Relaxed structures from a DFT study of interstitial H in amorphous Ga-Zn oxide (Ga:Zn = 1:1)

They can include metastable forms and reference structures, such as a clean host or a free molecule. Learned potentials proposed many of the starting structures, and made any amorphous part.

A periodic cell (Ga36HO90Zn36, charge -1), relaxed in HSE06:
163
Lattice="12.6973 0 0 0 12.6973 0 0 0 12.6973" pbc="T T T"
Zn 2.479 7.876 0.012
O 8.07 0.973 0.061
O 5.463 1.058 0.122
Zn 7.077 7.207 0.118
O 0.414 7.292 0.318
Zn 6.743 2.497 0.432
Zn 3.726 1.087 0.824
Ga 0.564 5.529 0.95
O 2.999 11.975 0.965
O 7.106 11.395 1.116
O 10.356 12.365 1.33
O 7.87 8.463 1.44
Zn 11.987 8.855 1.392
O 5.847 6.189 1.498
Ga 8.493 12.619 1.51
Ga 11.322 1.393 1.577
Zn 10.057 4.616 1.574
Zn 1.27 11.729 1.693
O 3.081 8.144 1.811
O 0.447 1.495 1.973
O 7.1 3.352 2.145
O 1.84 4.752 2.111
O 11.805 5.39 2.095
Zn 1.844 2.84 2.232
Ga 6.888 9.838 2.153
O 0.618 9.965 2.198
O 8.674 5.801 2.345
O 10.384 2.82 2.356
O 3.393 1.798 2.621
Ga 6.934 5.133 2.558
Zn 4.685 7.382 2.605
O 10.732 8.006 2.6
Ga 8.94 7.614 2.672
Ga 1.84 8.822 2.929
O 7.99 0.698 3.077
O 5.539 9.059 3.11
Ga 11.777 6.689 3.365
O 0.879 7.264 3.406
O 7.971 10.562 3.441
Ga 7.456 2.358 3.638
Ga 2.027 5.776 3.627
O 4.924 11.899 3.573
O 11.254 0.79 3.844
O 1.869 12.305 3.77
Ga 3.624 0.462 3.864
Zn 0.481 1.001 3.907
Zn 6.791 12.116 3.893
O 3.716 6.294 4.031
Ga 10.43 2.445 4.159
O 6.445 5.193 4.309
Zn 4.471 10.142 4.316
O 8.422 7.957 4.449
O 2.541 9.653 4.422
O 8.787 2.927 4.784
O 6.139 2.151 4.896
Zn 10.713 11.941 4.914
Ga 1.46 10.992 5.014
O 1.123 5.098 5.055
O 11.266 6.433 5.061
Ga 8.202 9.843 5.106
O 1.465 2.069 5.16
O 12.395 10.873 5.249
Zn 7.24 6.566 5.38
O 11.493 3.26 5.491
O 9.95 10.223 5.515
Zn 5.686 3.904 5.553
O 3.928 0.587 5.701
O 7.193 11.596 5.749
Ga 0.631 3.536 5.818
Zn 9.828 7.454 5.85
Ga 3.974 6.409 5.857
Zn 0.397 6.649 6.138
O 9.778 0.446 6.175
Zn 5.75 0.641 6.183
O 5.56 7.302 6.194
O 4.603 10.018 6.355
Zn 10.526 4.867 6.453
O 8.792 5.915 6.457
O 2.442 7.107 6.513
Ga 11.531 9.702 6.495
Zn 2.351 1.132 6.62
Zn 8.057 2.702 6.638
O 4.25 4.736 6.701
O 7.64 9.039 6.779
O 1.861 11.668 6.819
Zn 10.945 1.744 6.916
O 0.083 8.417 6.993
Ga 8.352 12.357 6.969
Ga 5.826 8.87 7.122
O 6.778 4.009 7.346
O 7.185 1.062 7.467
O 9.783 3.206 7.523
O 10.301 8.408 7.5
Ga 3.405 10.765 7.52
O 12.564 1.02 7.609
O 0.965 3.671 7.616
O 11.796 5.889 7.615
O 11.499 10.964 7.845
Ga 0.283 11.979 7.92
Zn 8.03 5.539 8.137
Ga 8.894 9.444 8.128
Ga 5.372 4.846 8.232
Ga 2.371 7.739 8.196
Zn 2.756 3.626 8.425
O 8.588 11.244 8.363
O 2.623 1.594 8.488
O 2.55 9.525 8.544
Ga 11.916 7.6 8.573
O 4.417 11.819 8.628
O 6.375 6.255 8.826
Zn 0.434 2.249 8.968
O 5.816 9.075 8.978
Zn 0.004 5.029 9.087
O 1.073 6.914 9.223
O 3.772 6.955 9.181
Ga 9.678 3.316 9.342
Ga 3.726 0.56 9.543
Zn 7.043 1.125 9.451
O 4.31 4.097 9.517
O 8.915 4.927 9.716
Zn 11.117 10.536 9.709
O 0.569 11.674 9.725
Ga 5.424 7.459 9.844
O 11.473 3.43 9.899
O 12.316 9.014 9.894
O 9.4 9.336 9.884
Zn 5.596 10.788 9.875
O 5.198 1.56 9.989
O 8.768 1.887 9.967
O 1.635 4.306 10.033
Zn 1.382 9.846 10.069
O 11.281 6.572 10.269
Zn 2.558 6.013 10.385
Zn 8.572 11.093 10.462
O 6.965 12.138 10.52
O 0.73 1.797 10.842
Ga 4.761 3.009 11.021
Ga 9.746 5.886 11.04
O 10.353 11.917 11.004
O 2.835 12.474 10.986
Ga 0.994 0.034 11.177
Zn 12.179 7.846 11.42
Zn 9.542 1.036 11.488
Ga 1.701 3.242 11.506
O 5.593 7.246 11.616
O 2.352 9.556 11.715
Ga 11.506 3.397 11.771
O 5.116 10.85 11.786
Zn 9.212 8.958 11.895
O 8.801 7.108 11.954
H 8.238 10.272 12.032
O 3.265 2.649 12.125
O 5.857 3.952 12.096
O 2.932 6.033 12.245
Ga 3.357 11.022 12.163
O 10.224 4.596 12.305
Ga 6.317 12.24 12.305
O 11.05 1.796 12.471
O 0.386 4.044 12.534
Zn 4.816 5.6 12.521
O 11.037 9.55 12.565
Ga 11.149 11.405 12.594
O 0.198 11.986 12.653

A periodic cell (Ga36HO90Zn36, charge -1), relaxed in r2SCAN:
163
Lattice="12.6973 0 0 0 12.6973 0 0 0 12.6973" pbc="T T T"
Ga 11.026 11.491 0.015
O 8.01 0.876 0.072
Zn 7.036 7.255 0.135
O 0.485 7.258 0.226
Zn 6.791 2.455 0.467
H 9.055 11.053 0.481
Zn 3.707 1.066 0.814
Ga 0.613 5.528 0.949
O 2.99 11.961 0.951
Zn 12.075 8.787 1.198
O 6.768 11.425 1.197
O 7.837 8.514 1.386
Ga 8.556 12.354 1.429
Ga 11.384 1.539 1.528
O 5.853 6.175 1.528
O 10.537 12.57 1.471
Zn 10.088 4.695 1.572
Zn 1.233 11.709 1.637
O 3.12 8.106 1.809
O 0.499 1.605 1.952
O 7.152 3.344 2.142
O 1.896 4.778 2.113
O 11.844 5.444 2.088
Ga 6.779 9.828 2.141
O 0.621 9.935 2.125
Zn 1.934 2.874 2.233
O 8.685 5.853 2.33
O 10.446 2.926 2.362
O 10.734 8.055 2.481
O 3.448 1.784 2.613
Ga 6.971 5.123 2.574
Ga 8.933 7.69 2.63
Zn 4.691 7.325 2.675
Ga 1.859 8.838 2.883
O 8.018 0.628 2.966
O 5.543 8.989 3.212
Ga 11.76 6.776 3.336
O 0.879 7.301 3.383
O 7.959 10.547 3.371
Ga 7.507 2.275 3.593
Ga 2.011 5.812 3.63
O 4.88 11.845 3.588
O 1.837 12.303 3.739
Ga 3.602 0.431 3.848
Zn 6.754 12.119 3.765
Zn 0.511 1.051 3.869
O 11.315 0.883 3.992
O 3.688 6.309 4.119
Ga 10.468 2.523 4.153
O 6.428 5.193 4.316
O 8.395 7.981 4.424
O 2.503 9.646 4.421
Zn 4.444 10.106 4.355
O 8.794 2.925 4.756
O 6.17 2.137 4.867
Zn 10.686 11.991 4.885
O 11.239 6.536 5.043
Ga 1.423 10.999 4.997
O 1.505 2.126 5.125
O 1.097 5.164 5.062
Ga 8.142 9.874 5.071
O 12.358 10.931 5.29
Zn 7.207 6.591 5.359
O 11.499 3.353 5.505
O 9.904 10.252 5.489
Zn 5.7 3.889 5.561
O 3.893 0.573 5.688
O 7.146 11.603 5.667
Ga 0.645 3.576 5.795
Zn 9.778 7.516 5.84
Ga 3.901 6.369 5.958
Zn 5.721 0.623 6.122
Zn 0.364 6.713 6.131
O 9.747 0.464 6.174
O 5.521 7.233 6.256
Zn 10.519 4.902 6.431
O 8.787 5.931 6.423
O 4.544 9.964 6.373
Ga 11.44 9.769 6.499
Zn 2.315 1.136 6.593
Zn 8.043 2.683 6.594
O 2.365 7.061 6.66
O 4.214 4.674 6.784
O 7.587 9.05 6.758
O 1.829 11.65 6.821
Zn 10.949 1.761 6.867
Ga 8.297 12.373 6.891
O 12.625 8.439 7
Ga 5.786 8.833 7.125
O 6.771 3.998 7.343
O 7.135 1.065 7.433
O 9.762 3.207 7.481
Ga 3.35 10.73 7.531
O 12.573 1.034 7.557
O 0.992 3.696 7.594
O 11.794 5.922 7.612
O 10.122 8.411 7.597
O 11.404 10.986 7.892
Ga 0.224 11.973 7.886
Zn 8.041 5.518 8.094
Ga 8.727 9.453 8.227
Ga 5.393 4.818 8.303
O 8.492 11.271 8.298
Zn 2.827 3.608 8.37
Ga 2.358 7.694 8.356
O 2.6 1.591 8.46
Ga 11.659 7.636 8.528
O 2.513 9.499 8.594
O 4.398 11.791 8.606
Zn 0.47 2.252 8.933
O 6.423 6.226 8.878
Zn 0.098 5.03 8.999
O 5.889 9.063 8.986
O 3.842 6.924 9.186
Ga 9.678 3.281 9.302
Zn 7.003 1.141 9.411
Ga 3.692 0.533 9.511
O 1.126 6.857 9.481
O 4.312 4.11 9.618
O 8.86 4.866 9.698
O 0.51 11.658 9.711
O 11.475 3.481 9.842
Zn 11.206 10.59 9.821
Zn 5.611 10.79 9.842
O 5.164 1.558 9.911
O 8.758 1.844 9.935
Ga 5.484 7.455 9.875
O 12.271 8.976 9.853
O 1.662 4.237 9.998
O 9.195 9.536 10.041
Zn 1.327 9.851 10.099
O 11.142 6.643 10.189
Zn 8.692 11.447 10.266
Zn 2.803 5.793 10.393
O 6.964 12.135 10.521
O 0.689 1.787 10.813
Ga 9.668 5.871 10.995
O 10.401 12.02 11.004
O 2.781 12.466 10.957
Ga 4.784 2.898 11.12
Zn 12.66 7.472 11.093
Ga 0.931 0.027 11.175
Ga 1.683 3.203 11.498
Zn 9.493 1.128 11.555
Ga 11.5 3.489 11.709
O 5.541 7.263 11.657
O 2.341 9.523 11.712
O 5.082 10.876 11.715
O 8.689 7.128 11.841
Zn 9.587 8.76 11.779
O 5.898 3.918 12.123
Ga 3.331 11.019 12.129
O 3.231 2.64 12.179
O 10.232 4.683 12.299
O 2.992 5.97 12.274
Ga 6.273 12.276 12.303
O 11.018 1.911 12.433
O 0.388 4.081 12.497
O 11.07 9.648 12.523
Zn 4.865 5.537 12.565
O 5.394 1.155 12.653
Zn 2.599 7.836 12.673
O 0.153 11.998 12.653

A periodic cell (Ga36HO90Zn36, charge -1), relaxed in HSE06:
163
Lattice="12.6973 0 0 0 12.6973 0 0 0 12.6973" pbc="T T T"
Ga 11.027 11.499 0.014
O 8.012 0.879 0.065
Zn 7.059 7.25 0.129
O 0.477 7.248 0.226
Zn 6.778 2.453 0.465
H 9.056 11.055 0.473
Zn 3.714 1.059 0.82
O 2.986 11.955 0.94
Ga 0.6 5.526 0.957
Zn 12.057 8.784 1.207
O 6.781 11.412 1.192
O 7.841 8.508 1.396
Ga 8.556 12.369 1.417
Ga 11.383 1.549 1.531
O 5.859 6.175 1.526
O 10.535 12.583 1.46
Zn 10.085 4.697 1.574
Zn 1.239 11.674 1.622
O 3.101 8.102 1.824
O 0.488 1.64 1.963
O 7.145 3.344 2.144
O 1.885 4.791 2.118
O 11.839 5.448 2.094
Ga 6.786 9.823 2.14
O 0.617 9.921 2.132
Zn 1.939 2.886 2.238
O 8.678 5.854 2.331
O 10.444 2.929 2.368
O 10.73 8.042 2.493
O 3.442 1.783 2.616
Ga 6.968 5.121 2.57
Ga 8.931 7.684 2.64
Zn 4.684 7.325 2.668
Ga 1.848 8.829 2.901
O 8.009 0.63 2.952
O 5.53 8.998 3.19
Ga 11.757 6.77 3.346
O 0.871 7.298 3.404
O 7.951 10.535 3.382
Ga 7.509 2.273 3.588
Ga 2.006 5.812 3.639
O 4.879 11.857 3.597
O 1.839 12.308 3.748
Zn 6.759 12.11 3.751
Ga 3.6 0.437 3.853
Zn 0.513 1.056 3.864
O 11.316 0.885 3.99
O 3.681 6.308 4.119
Ga 10.469 2.519 4.153
O 6.429 5.199 4.308
Zn 4.441 10.111 4.346
O 8.396 7.98 4.429
O 2.497 9.656 4.422
O 8.796 2.907 4.752
O 6.177 2.138 4.861
Zn 10.695 11.988 4.887
O 11.235 6.531 5.046
Ga 1.424 11.008 5
O 1.491 2.125 5.139
O 1.095 5.154 5.063
Ga 8.153 9.873 5.075
O 12.363 10.925 5.287
Zn 7.208 6.585 5.364
O 11.495 3.347 5.508
Zn 5.695 3.89 5.544
O 9.913 10.239 5.491
O 3.899 0.592 5.685
O 7.154 11.62 5.662
Ga 0.638 3.575 5.805
Zn 9.775 7.51 5.847
Ga 3.905 6.378 5.952
Zn 5.735 0.618 6.105
Zn 0.362 6.711 6.132
O 9.754 0.457 6.173
O 5.519 7.249 6.249
Zn 10.518 4.903 6.435
O 8.784 5.931 6.435
O 4.545 9.972 6.376
Ga 11.451 9.772 6.499
Zn 2.323 1.137 6.594
Zn 8.044 2.685 6.594
O 2.372 7.061 6.659
O 4.221 4.686 6.764
O 7.587 9.071 6.761
O 1.828 11.649 6.825
Zn 10.944 1.759 6.867
Ga 8.299 12.382 6.887
O 12.619 8.437 7
Ga 5.787 8.842 7.122
O 6.765 3.995 7.333
O 7.141 1.064 7.436
O 9.761 3.205 7.493
Ga 3.348 10.725 7.534
O 12.558 1.03 7.582
O 0.986 3.693 7.601
O 11.798 5.928 7.611
O 10.125 8.413 7.599
O 11.421 10.982 7.89
Ga 0.231 11.978 7.895
Zn 8.033 5.5 8.103
Ga 8.745 9.47 8.213
Ga 5.386 4.816 8.28
O 8.513 11.281 8.289
Zn 2.816 3.593 8.385
Ga 2.362 7.689 8.351
O 2.603 1.583 8.463
Ga 11.659 7.639 8.525
O 2.504 9.492 8.582
O 4.382 11.781 8.618
Zn 0.457 2.254 8.942
O 6.411 6.219 8.86
Zn 0.095 5.034 9
O 5.877 9.058 8.98
O 3.84 6.926 9.186
Ga 9.677 3.281 9.309
Zn 7.002 1.139 9.416
Ga 3.691 0.53 9.516
O 1.134 6.858 9.481
O 4.318 4.099 9.594
O 8.869 4.867 9.705
O 0.511 11.656 9.715
Zn 11.212 10.593 9.817
Zn 5.605 10.783 9.846
O 5.159 1.551 9.925
O 8.758 1.852 9.945
O 11.471 3.478 9.851
Ga 5.485 7.448 9.861
O 12.269 8.97 9.857
O 1.664 4.234 10.002
O 9.193 9.544 10.028
Zn 1.329 9.846 10.093
O 11.151 6.631 10.179
Zn 8.692 11.451 10.258
Zn 2.788 5.805 10.393
O 6.962 12.127 10.525
O 0.694 1.783 10.819
Ga 9.68 5.873 10.996
O 10.399 12.019 11.007
O 2.777 12.46 10.954
Ga 4.775 2.91 11.103
Zn 12.658 7.461 11.088
Ga 0.934 0.025 11.176
Ga 1.681 3.2 11.498
Zn 9.501 1.133 11.56
O 5.578 7.254 11.636
Ga 11.505 3.495 11.713
O 2.343 9.525 11.71
O 5.08 10.873 11.718
O 8.72 7.133 11.848
Zn 9.579 8.785 11.769
O 5.891 3.909 12.11
Ga 3.332 11.017 12.123
O 3.232 2.637 12.163
O 10.243 4.688 12.299
O 3.011 5.986 12.263
Ga 6.274 12.266 12.306
O 11.022 1.925 12.438
O 0.394 4.09 12.49
O 11.062 9.659 12.538
Zn 4.881 5.548 12.555
O 5.399 1.134 12.672
Zn 2.588 7.838 12.69
O 0.152 12.003 12.652

A periodic cell (Ga36HO90Zn36, charge -1), relaxed in r2SCAN:
163
Lattice="12.6973 0 0 0 12.6973 0 0 0 12.6973" pbc="T T T"
Zn 7.222 7.276 0.044
O 8.077 1.035 0.06
O 0.684 7.08 0.142
O 5.492 0.971 0.245
O 10.79 9.874 0.238
Zn 6.737 2.472 0.407
Zn 3.721 1.029 0.83
Ga 0.583 5.455 0.942
O 2.947 11.93 0.935
O 7.253 11.295 0.984
O 10.342 12.545 1.341
O 7.876 8.468 1.406
Zn 10.046 4.722 1.462
O 5.882 6.188 1.492
Ga 8.481 12.653 1.476
Ga 11.326 1.509 1.605
O 3.127 8.168 1.655
Zn 1.214 11.969 1.729
O 0.487 1.433 1.943
O 7.093 3.292 2.135
O 1.861 4.693 2.118
O 11.802 5.393 2.059
Zn 11.371 9.702 2.092
Ga 6.848 9.806 2.12
Zn 1.866 2.801 2.254
O 10.341 2.967 2.266
O 8.64 5.771 2.308
O 0.531 10.168 2.531
O 3.35 1.687 2.636
Ga 6.912 5.083 2.557
Zn 4.676 7.364 2.565
O 10.629 7.99 2.594
Ga 8.851 7.571 2.695
Ga 1.826 8.793 2.713
O 5.474 9.066 3.061
O 8.091 0.568 3.182
O 0.866 7.267 3.237
Ga 11.76 6.733 3.298
H 9.517 10.509 3.3
O 7.913 10.457 3.469
O 10.45 10.766 3.489
Ga 7.466 2.295 3.621
Ga 2.006 5.801 3.58
O 4.872 11.843 3.579
O 11.266 1.096 3.763
O 1.735 12.256 3.842
Ga 3.552 0.38 3.922
Zn 0.472 1.043 3.958
O 3.669 6.368 4.033
Zn 6.705 12.044 3.987
Ga 10.466 2.771 4.079
O 6.372 5.165 4.293
O 2.451 9.568 4.282
Zn 4.335 10.081 4.294
Zn 10.048 12.41 4.314
O 8.288 7.895 4.441
Ga 0.949 10.655 4.549
O 8.773 2.961 4.742
O 6.06 2.107 4.763
O 11.273 6.47 5.022
O 1.48 2.129 5.147
O 1.143 5.186 5.051
Ga 8.154 9.716 5.184
Zn 7.173 6.501 5.425
O 11.517 3.382 5.477
Zn 5.546 3.868 5.466
O 3.896 0.625 5.733
O 7.343 11.438 5.71
Ga 0.668 3.615 5.803
Ga 3.842 6.439 5.884
Zn 9.855 7.501 5.873
O 9.747 0.423 6.048
O 9.886 9.556 6.069
Zn 0.348 6.69 6.173
O 5.467 7.269 6.209
Ga 11.791 9.909 6.191
Zn 5.631 0.939 6.299
O 4.496 9.999 6.33
O 8.782 5.848 6.38
Zn 10.533 4.905 6.456
Zn 2.252 1.082 6.624
Zn 8.079 2.884 6.616
O 2.322 7.159 6.606
O 4.142 4.76 6.736
Zn 10.942 1.716 6.804
O 7.531 8.965 6.835
Ga 8.324 12.386 6.914
O 12.368 8.36 7.028
O 1.821 11.814 6.965
Ga 5.723 8.864 7.118
O 6.54 3.789 7.193
O 7.169 1.063 7.431
O 9.806 3.169 7.465
Ga 3.304 10.808 7.481
O 12.522 1.086 7.631
O 1.03 3.734 7.584
O 11.841 5.846 7.622
O 11.554 10.979 7.701
Ga 8.98 9.438 8.011
Ga 0.288 12.05 7.97
O 9.737 7.743 8.104
Ga 5.49 4.915 8.16
Zn 8.417 6.199 8.246
Zn 2.883 3.673 8.256
Ga 2.432 7.734 8.324
O 8.668 11.254 8.264
O 2.655 1.663 8.471
O 2.473 9.545 8.548
Ga 11.564 7.547 8.58
O 4.413 11.822 8.588
O 6.55 6.294 8.744
Zn 0.488 2.335 8.943
O 5.783 9.109 8.976
Zn 0.124 5.068 9.091
O 3.944 6.92 9.068
Ga 9.685 3.345 9.276
Zn 7.015 1.17 9.427
Ga 3.704 0.558 9.504
O 4.393 4.184 9.493
O 1.262 6.887 9.482
Zn 11.189 10.601 9.65
O 8.95 4.971 9.651
O 11.487 3.397 9.84
Ga 5.563 7.459 9.797
O 0.391 11.63 9.794
O 8.732 1.929 9.924
O 12.199 8.918 9.922
Zn 5.538 10.797 9.852
O 5.196 1.534 9.998
O 1.71 4.226 9.992
O 9.404 9.597 10.006
Zn 1.282 9.806 10.068
O 11.4 6.401 10.219
Zn 8.646 11.362 10.227
Zn 2.887 5.793 10.293
O 6.963 12.123 10.522
O 0.745 1.79 10.822
O 2.795 12.406 10.915
Ga 4.793 3.046 10.961
Ga 9.835 5.825 11.01
O 10.338 12.072 10.958
Zn 0.096 7.431 11.109
Ga 0.976 0.032 11.177
Zn 9.526 1.189 11.489
Ga 1.775 3.2 11.494
O 5.762 7.229 11.56
Ga 11.588 3.353 11.699
Zn 9.808 8.811 11.738
O 2.347 9.473 11.651
O 5.084 10.82 11.776
O 8.961 7.144 11.88
O 5.978 3.9 12.027
O 3.345 2.594 12.1
Ga 3.3 10.961 12.134
O 10.269 4.534 12.246
O 3.193 5.911 12.152
Ga 6.284 12.185 12.296
O 11.095 1.794 12.458
O 0.443 3.954 12.539
Zn 5.027 5.565 12.497
Zn 2.605 7.719 12.561
Ga 11.106 11.627 12.572
O 0.203 11.999 12.666

A periodic cell (Ga36HO90Zn36, charge -1), relaxed in HSE06:
163
Lattice="12.6973 0 0 0 12.6973 0 0 0 12.6973" pbc="T T T"
Zn 7.246 7.282 0.031
O 8.074 1.036 0.062
O 0.69 7.064 0.133
O 5.497 0.959 0.244
O 10.793 9.889 0.24
Zn 6.73 2.471 0.41
Zn 3.733 1.02 0.838
Ga 0.586 5.451 0.944
O 2.945 11.928 0.925
O 7.253 11.294 0.985
O 10.335 12.563 1.337
O 7.874 8.464 1.411
Zn 10.053 4.726 1.466
O 5.884 6.187 1.492
Ga 8.475 12.656 1.471
Ga 11.326 1.521 1.609
O 3.117 8.17 1.668
Zn 1.22 11.955 1.726
O 0.478 1.448 1.955
O 7.093 3.297 2.138
O 1.855 4.697 2.126
O 11.807 5.406 2.056
Zn 11.363 9.701 2.096
Ga 6.851 9.802 2.118
Zn 1.871 2.803 2.258
O 10.356 2.978 2.279
O 8.638 5.778 2.3
O 0.532 10.159 2.538
O 3.348 1.683 2.639
Ga 6.915 5.087 2.551
Zn 4.674 7.364 2.562
O 10.629 7.987 2.601
Ga 8.854 7.572 2.695
Ga 1.823 8.786 2.729
O 5.469 9.075 3.045
O 8.075 0.572 3.168
O 0.866 7.261 3.248
Ga 11.763 6.735 3.299
H 9.502 10.521 3.297
O 7.91 10.449 3.466
O 10.432 10.774 3.481
Ga 7.464 2.296 3.616
Ga 2.003 5.797 3.59
O 4.866 11.85 3.597
O 11.261 1.099 3.769
O 1.731 12.255 3.843
Ga 3.548 0.385 3.929
Zn 0.47 1.041 3.956
O 3.663 6.363 4.039
Zn 6.707 12.037 3.977
Ga 10.463 2.766 4.086
O 6.381 5.176 4.283
O 2.446 9.569 4.286
Zn 4.332 10.083 4.292
Zn 10.049 12.415 4.318
O 8.295 7.9 4.438
Ga 0.947 10.654 4.542
O 8.771 2.948 4.739
O 6.058 2.116 4.753
O 11.274 6.475 5.018
O 1.137 5.176 5.052
O 1.459 2.127 5.158
Ga 8.163 9.717 5.18
Zn 5.546 3.882 5.448
Zn 7.176 6.511 5.42
O 11.509 3.381 5.482
O 3.892 0.653 5.729
O 7.361 11.437 5.696
Ga 0.658 3.614 5.81
Ga 3.846 6.443 5.886
Zn 9.855 7.5 5.873
O 9.743 0.422 6.054
O 9.889 9.556 6.068
Zn 0.346 6.691 6.174
O 5.465 7.28 6.205
Ga 11.792 9.907 6.199
Zn 5.628 0.973 6.296
O 4.497 10.003 6.339
O 8.782 5.852 6.384
Zn 10.532 4.906 6.458
Zn 2.248 1.075 6.627
Zn 8.08 2.88 6.617
O 2.326 7.153 6.61
O 4.149 4.767 6.727
Zn 10.934 1.712 6.814
O 7.532 8.976 6.829
Ga 8.318 12.384 6.909
O 12.36 8.359 7.031
O 1.823 11.81 6.981
Ga 5.727 8.869 7.114
O 6.527 3.769 7.18
O 7.166 1.051 7.435
O 9.8 3.167 7.478
Ga 3.3 10.798 7.49
O 12.511 1.079 7.646
O 1.023 3.73 7.587
O 11.839 5.852 7.62
O 11.561 10.979 7.702
Ga 8.985 9.442 7.999
Ga 0.289 12.051 7.974
Ga 5.487 4.898 8.148
O 9.734 7.75 8.11
Zn 2.876 3.659 8.267
Zn 8.417 6.199 8.251
Ga 2.438 7.723 8.324
O 8.671 11.252 8.252
O 2.658 1.655 8.473
O 2.47 9.53 8.543
Ga 11.559 7.548 8.579
O 4.398 11.807 8.605
O 6.543 6.276 8.727
Zn 0.476 2.334 8.947
O 5.786 9.096 8.97
Zn 0.127 5.072 9.085
O 3.945 6.918 9.071
Ga 9.681 3.347 9.285
Zn 7.014 1.165 9.433
Ga 3.701 0.551 9.508
O 4.397 4.173 9.484
O 1.271 6.877 9.48
Zn 11.199 10.596 9.647
O 8.958 4.975 9.659
Ga 5.569 7.444 9.782
O 0.391 11.627 9.795
O 8.727 1.939 9.936
O 11.481 3.398 9.851
O 12.202 8.908 9.924
Zn 5.54 10.784 9.854
O 5.189 1.53 9.997
O 1.714 4.218 9.991
O 9.415 9.611 9.993
Zn 1.286 9.803 10.064
O 11.402 6.398 10.211
Zn 8.661 11.377 10.209
Zn 2.888 5.788 10.296
O 6.967 12.111 10.526
O 0.743 1.783 10.823
O 2.786 12.404 10.914
Ga 4.785 3.04 10.956
Ga 9.844 5.828 11.011
O 10.337 12.08 10.969
Zn 0.105 7.412 11.097
Ga 0.972 0.028 11.177
Zn 9.527 1.196 11.501
Ga 1.769 3.19 11.487
O 5.799 7.218 11.538
Ga 11.59 3.363 11.705
Zn 9.824 8.826 11.721
O 2.347 9.478 11.65
O 5.08 10.822 11.775
O 8.989 7.155 11.877
O 5.968 3.888 12.019
O 3.339 2.592 12.09
O 3.215 5.929 12.143
Ga 3.299 10.962 12.128
O 10.278 4.545 12.248
Ga 6.285 12.176 12.294
O 11.092 1.813 12.468
O 0.45 3.959 12.531
Zn 5.046 5.572 12.489
Zn 2.603 7.723 12.575
Ga 11.103 11.639 12.58
O 0.197 12.014 12.669
